Relaxed point defects in Zr5C3N2 (R-3m)

Each is one defect in a periodic cell, named by the atoms that it adds and removes. Nearby atoms may have rearranged, and its site needn't be the most stable one. Unless it was free, the lattice is the bulk crystal's, which may come from another functional.

One interstitial Ne atom (C21N14NeZr35), relaxed in r2SCAN with the lattice free:
71
Lattice="-8.2777 -2.8675 0 14.8999 -2.8675 0 24.8331 -4.7791 13.5741" pbc="T T T"
C 1.652 -4.778 1.38
C 4.969 -4.783 1.364
C 8.287 -4.776 1.38
C 11.595 -4.78 1.364
C 0.002 -1.911 1.364
C 3.314 -1.913 1.39
C 6.627 -1.92 1.38
Zr 13.248 -3.825 2.449
Zr -0.026 -3.829 2.684
Zr 3.292 -3.833 2.69
Zr 6.644 -3.848 2.684
Zr 9.947 -3.797 2.684
Zr 16.563 -3.802 2.69
Zr 4.988 -0.972 2.69
N 13.246 -5.956 4.012
N 6.817 -5.628 4.012
N 11.402 -2.758 4.012
N 9.944 -5.732 4.097
N 16.551 -5.732 4.097
N 4.97 -2.878 4.097
N 8.281 -2.869 4.073
Ne 13.248 -3.825 4.634
Zr 8.26 -4.785 5.448
Zr 21.532 -4.76 5.448
Zr 9.951 -1.93 5.448
Zr 11.443 -4.867 5.544
Zr 15.052 -4.866 5.544
Zr 18.214 -4.78 5.474
Zr 4.97 -4.609 5.544
C 11.583 -6.681 6.812
C 14.916 -6.694 6.805
C 18.228 -6.69 6.812
C 21.52 -6.68 6.805
C 9.929 -3.835 6.805
C 16.554 -3.838 6.812
C 13.248 -3.825 6.933
Zr 13.242 -5.726 8.137
Zr 23.181 -5.736 8.125
Zr 26.504 -5.737 8.137
Zr 14.897 -2.879 8.137
Zr 9.914 -5.75 8.15
Zr 16.582 -5.75 8.15
Zr 19.87 -5.71 8.15
N 19.871 -7.647 9.507
N 23.176 -7.647 9.505
N 26.49 -7.647 9.507
N 14.903 -4.782 9.507
N 18.214 -4.78 9.507
N 21.528 -4.777 9.505
N 24.838 -4.785 9.505
Zr 26.485 -9.555 10.877
Zr 14.899 -6.693 10.872
Zr 18.222 -6.689 10.877
Zr 21.528 -6.695 10.872
Zr 24.838 -6.688 10.872
Zr 28.148 -6.692 10.891
Zr 31.458 -6.7 10.877
C 23.181 -5.736 12.145
C 24.839 -8.603 12.161
C 28.149 -8.603 12.162
C 31.456 -8.602 12.161
C 19.869 -5.739 12.161
C 26.492 -5.738 12.162
C 29.802 -5.736 12.162
Zr 23.18 -7.665 13.527
Zr 16.574 -7.641 13.527
Zr 36.411 -7.639 13.527
Zr 19.87 -7.648 13.562
Zr 26.492 -7.648 13.562
Zr 29.803 -7.648 13.562
Zr 33.114 -7.648 13.565
